Relaxed point defects in MgSc4Cu4Zn (P4/m)

Each is one defect in a periodic cell, named by the atoms that it adds and removes. Nearby atoms may have rearranged, and its site needn't be the most stable one. Unless it was free, the lattice is the bulk crystal's, which may come from another functional.

One Sc vacancy (Cu24Mg6Sc23Zn6), relaxed in r2SCAN:
59
Lattice="-7.2354 -7.2354 0 0 7.2354 9.7896 -14.4708 14.4708 19.5793" pbc="T T T"
Cu -6.424 -5.011 1.583
Sc -8.613 -4.38 3.235
Sc -5.835 -2.829 3.261
Cu -7.987 -2.262 4.87
Cu -4.939 -0.732 4.861
Mg -7.269 -0.003 6.502
Sc -10.092 -1.461 6.561
Sc -4.416 1.416 6.574
Cu -9.517 0.771 8.115
Cu -12.161 -0.741 8.164
Cu -6.448 2.216 8.223
Zn -3.608 3.517 8.231
Mg -7.201 0.035 9.774
Sc -11.601 1.44 9.797
Sc -8.664 2.887 9.799
Sc -5.806 4.341 9.772
Sc -2.823 5.836 9.784
Mg -7.12 7.202 9.751
Cu -13.709 2.352 11.431
Zn -10.832 3.685 11.398
Cu -8.002 4.971 11.383
Cu -4.908 6.444 11.397
Cu -2.28 8 11.43
Sc -13.045 4.468 13.035
Mg -7.218 7.251 13.033
Sc -4.38 8.668 13.023
Sc -15.876 2.831 13.096
Sc -10.075 5.844 13.093
Cu -15.227 4.927 14.665
Cu -12.152 6.545 14.735
Cu -6.436 9.581 14.654
Zn -10.875 10.815 14.69
Zn -3.631 10.826 14.667
Cu -9.583 8.004 14.782
Sc -17.332 5.824 16.298
Mg -14.476 7.242 16.311
Sc -5.833 11.648 16.338
Sc -11.633 8.698 16.364
Sc -8.607 10.098 16.358
Cu -16.73 8.01 17.824
Cu -13.791 9.53 18.003
Zn -10.797 10.967 18.018
Cu -8.074 12.258 18.036
Cu -19.417 6.576 18.058
Cu -18.904 8.707 19.566
Sc -15.993 9.894 19.645
Sc -13.071 11.607 19.577
Sc -10.108 13.334 19.66
Cu -12.299 13.817 21.123
Zn -18.14 10.852 21.159
Cu -15.232 12.094 21.166
Sc -11.583 15.868 22.738
Sc -17.32 13.024 22.822
Mg -14.499 14.489 22.873
Cu -13.628 16.77 24.434
Cu -16.822 15.246 24.493
Sc -15.858 17.317 26.069
Sc -13.056 18.917 26.143
Cu -15.273 19.271 27.838

One Mg vacancy (Cu24Mg5Sc24Zn6), relaxed in r2SCAN:
59
Lattice="-7.2354 -7.2354 0 0 7.2354 9.7896 -14.4708 14.4708 19.5793" pbc="T T T"
Cu -6.434 -4.79 1.777
Sc -8.676 -4.368 3.261
Sc -5.828 -2.758 3.28
Zn -3.618 3.618 4.895
Cu -7.988 -2.319 4.986
Cu -4.917 -0.753 4.986
Sc -10.103 -1.44 6.529
Sc -4.368 1.44 6.529
Mg -7.235 0 6.778
Cu -9.68 0.801 8.013
Cu -6.434 2.445 8.013
Cu -12.088 -0.752 8.242
Zn -3.618 3.618 8.199
Sc -11.641 1.452 9.79
Sc -8.534 2.612 9.79
Sc -5.783 4.406 9.79
Sc -2.612 5.937 9.79
Mg -7.235 7.235 9.79
Cu -13.719 2.383 11.337
Cu -7.987 4.853 11.337
Cu -4.853 6.483 11.337
Zn -10.853 3.618 11.38
Cu -2.445 8.036 11.566
Sc -15.878 2.758 13.07
Sc -13.03 4.368 13.05
Sc -9.994 5.828 13.07
Mg -7.235 7.235 13.083
Sc -4.477 8.643 13.07
Cu -15.223 4.917 14.594
Cu -12.152 6.483 14.594
Zn -10.853 10.853 14.684
Cu -9.554 7.988 14.775
Cu -6.483 9.554 14.775
Sc -17.229 5.828 16.299
Mg -14.471 7.235 16.286
Sc -11.712 8.643 16.299
Sc -8.676 10.103 16.319
Sc -5.828 11.712 16.299
Cu -19.261 6.434 17.803
Cu -16.853 7.987 18.032
Cu -13.719 9.618 18.032
Zn -10.853 10.853 17.989
Cu -7.987 12.088 18.032
Sc -19.094 8.534 19.579
Sc -15.923 10.065 19.579
Sc -13.172 11.859 19.579
Sc -10.065 13.018 19.579
Cu -9.618 15.223 21.127
Zn -18.088 10.853 21.17
Cu -15.272 12.026 21.356
Cu -12.026 13.67 21.356
Mg -14.471 14.471 22.591
Sc -17.338 13.03 22.84
Sc -11.603 15.911 22.84
Cu -16.789 15.223 24.383
Cu -13.718 16.789 24.383
Sc -15.878 17.229 26.089
Sc -13.03 18.839 26.108
Cu -15.272 19.261 27.592

One Cu vacancy (Cu23Mg6Sc24Zn6), relaxed in r2SCAN:
59
Lattice="-7.2354 -7.2354 0 0 7.2354 9.7896 -14.4708 14.4708 19.5793" pbc="T T T"
Sc -8.593 -4.397 3.23
Sc -5.826 -2.86 3.24
Zn -10.826 -3.629 4.878
Cu -7.986 -2.311 4.899
Cu -4.956 -0.774 4.853
Sc -10.082 -1.408 6.534
Mg -7.247 -0.002 6.505
Sc -4.393 1.402 6.518
Cu -6.476 2.288 8.077
Cu -12.191 -0.774 8.2
Cu -9.518 0.777 8.194
Zn -3.616 3.602 8.161
Mg -14.465 0.004 9.793
Sc -11.623 1.422 9.793
Sc -8.593 2.839 9.823
Sc -5.826 4.375 9.813
Sc -2.847 5.819 9.784
Cu -13.705 2.304 11.421
Zn -10.842 3.638 11.421
Cu -7.996 5.013 11.421
Cu -4.931 6.478 11.421
Cu -2.325 7.976 11.421
Mg -7.23 7.24 13.049
Sc -4.387 8.657 13.05
Sc -15.877 2.832 13.057
Sc -13.057 4.387 13.052
Sc -10.075 5.828 13.062
Cu -15.235 4.925 14.699
Cu -12.173 6.497 14.654
Cu -9.583 8.014 14.651
Cu -6.471 9.541 14.73
Zn -10.852 10.838 14.682
Sc -17.317 5.828 16.309
Mg -14.482 7.234 16.338
Sc -11.629 8.637 16.325
Sc -8.654 10.074 16.32
Sc -5.806 11.639 16.313
Cu -13.706 9.541 17.902
Cu -7.986 12.159 17.943
Cu -19.409 6.497 17.978
Cu -16.819 8.014 17.981
Zn -10.826 10.842 17.965
Sc -18.912 8.668 19.6
Sc -15.877 10.067 19.575
Sc -13.057 11.623 19.58
Sc -10.075 13.064 19.57
Zn -18.048 10.868 21.211
Cu -15.258 12.145 21.211
Cu -12.14 13.676 21.211
Cu -9.552 15.214 21.211
Sc -17.318 13.055 22.848
Sc -11.676 15.904 22.822
Mg -14.485 14.426 22.867
Cu -16.754 15.248 24.438
Cu -13.711 16.759 24.555
Sc -15.89 17.309 26.101
Sc -13.042 18.875 26.109
Cu -15.235 19.396 27.722
Mg -14.485 21.661 29.344

One Zn vacancy (Cu24Mg6Sc24Zn5), relaxed in r2SCAN:
59
Lattice="-7.2354 -7.2354 0 0 7.2354 9.7896 -14.4708 14.4708 19.5793" pbc="T T T"
Cu -6.536 -5.041 1.632
Sc -5.778 -2.881 3.216
Sc -8.644 -4.374 3.262
Cu -7.97 -2.298 4.872
Cu -4.939 -0.782 4.878
Zn -3.618 3.618 4.923
Sc -10.068 -1.401 6.525
Mg -7.235 0 6.526
Sc -4.403 1.401 6.525
Zn -3.618 3.618 8.106
Cu -12.175 -0.782 8.175
Cu -9.533 0.735 8.181
Cu -6.453 2.296 8.175
Mg -7.235 0 9.755
Sc -11.609 1.408 9.791
Sc -8.644 2.861 9.791
Sc -5.778 4.354 9.837
Sc -2.881 5.778 9.837
Cu -13.713 2.222 11.421
Zn -10.853 3.618 11.421
Cu -7.993 5.013 11.421
Cu -5.041 6.536 11.421
Cu -2.222 7.993 11.421
Sc -15.928 2.881 13.005
Sc -13.062 4.374 13.051
Sc -10.097 5.827 13.051
Mg -7.235 7.235 13.088
Sc -4.374 8.644 13.051
Cu -15.253 4.939 14.668
Cu -12.173 6.5 14.662
Cu -9.531 8.018 14.668
Cu -6.5 9.533 14.662
Zn -10.853 10.853 14.736
Sc -17.303 5.834 16.317
Mg -14.471 7.235 16.316
Sc -11.638 8.637 16.317
Sc -8.637 10.068 16.317
Sc -5.834 11.638 16.315
Zn -10.853 10.853 17.919
Cu -19.409 6.5 17.971
Cu -16.767 8.018 17.964
Cu -13.736 9.533 17.971
Cu -7.97 12.173 17.971
Mg -14.471 7.235 19.544
Sc -18.825 8.693 19.627
Sc -15.928 10.116 19.627
Sc -13.062 11.609 19.581
Sc -10.097 13.062 19.581
Cu -15.17 12.277 21.211
Cu -12.249 13.713 21.211
Cu -9.429 15.17 21.211
Sc -17.352 13.013 22.795
Sc -11.59 15.928 22.795
Mg -14.471 14.471 22.878
Cu -16.768 15.206 24.451
Cu -13.688 16.767 24.458
Sc -15.872 17.303 26.105
Sc -13.069 18.874 26.107
Cu -15.253 19.41 27.754
